Computed properties of ZrVInC (P-3m1)

This crystal was derived from TiVInC (P-3m1; itself a constructed crystal) by replacing Ti by Zr.

How was it computed?
Structure relaxed by r2SCAN in our DFT code. Relaxed separately: PBEsol (our DFT code).

Computing times, on virtual CPUs of a shared AMD EPYC server
Method | k-points | One run
r2SCAN (our DFT code) | 13×13×3 | 54 s on 1 CPU
PBEsol (our DFT code) | 13×13×3 | 23 s on 1 CPU
MS-PBEl (VASP) | 13×13×3 | not given
r2SCAN+D3(BJ) (our DFT code) | 13×13×3 | 33 s on 1 CPU
HSE06 (our DFT code) | 11×11×3 | 42 s on 6 CPUs
PBEsol+DMFT (w2dynamics) | 14×14×4 | not given
One run is the wall time to compute the 8-atom cell from scratch, at fixed geometry with those k-points, plus any analysis of its bands, orbitals and charges, which differs between methods. DMFT's k-points and times are for primitive cells, which can have fewer atoms, and one run covers its bands and all the iterations of its loop.

The formation energy's elemental references include diamond-cubic C. The resistivity is only the part that phonons cause in a perfect, ordered crystal, by the Boltzmann equation with harmonic phonons and no thermal expansion. In tests, half of 74 compounds measured 1.1 to 2 times r2SCAN's value, or 1.2 to 2.1 times PBEsol's, in part from their defects. A quarter measured more, carbides often several times as much, and a few about a third less than was computed. The mean over directions is the inverse of the mean conductivity, and is near a polycrystal's value.

Where are the atoms?
data_ZrVInC
_symmetry_space_group_name_H-M 'P-3m1'
_symmetry_Int_Tables_number 164
_cell_length_a 3.231
_cell_length_b 3.231
_cell_length_c 14.094
_cell_angle_alpha 90
_cell_angle_beta 90
_cell_angle_gamma 120
loop_
_atom_site_label
_atom_site_fract_x
_atom_site_fract_y
_atom_site_fract_z
C1 0 0 0
C2 0 0 0.5
Zr1 0.3333 0.6667 0.0906
V1 0.3333 0.6667 0.4352
In1 0.6667 0.3333 0.2719

What does the calculation predict?
Property | Method and value
Formation energy (eV/atom) | r2SCAN gives −0.601, PBEsol gives −0.551
Volume per atom (Å³) | r2SCAN gives 15.93, PBEsol gives 15.51
Resistivity from phonons at 300 K (mean over directions), in μΩ cm | r2SCAN gives 46.5, PBEsol gives 48.5
Bulk modulus (GPa) | PBEsol gives 135

It has no band gap in r2SCAN. It has none in HSE06 either. Dynamical mean-field theory (PBEsol+DMFT in w2dynamics; U = 4.9 eV and J = 0.64 eV on V d) describes the paramagnet at 600 K. Such results depend on U and J. The paramagnet is a Fermi liquid. It has a mass enhancement of 1.2 and no large unscreened d moment.

What is known of its stability?
At 0 K, r2SCAN finds no imaginary vibration in a supercell of 400 atoms.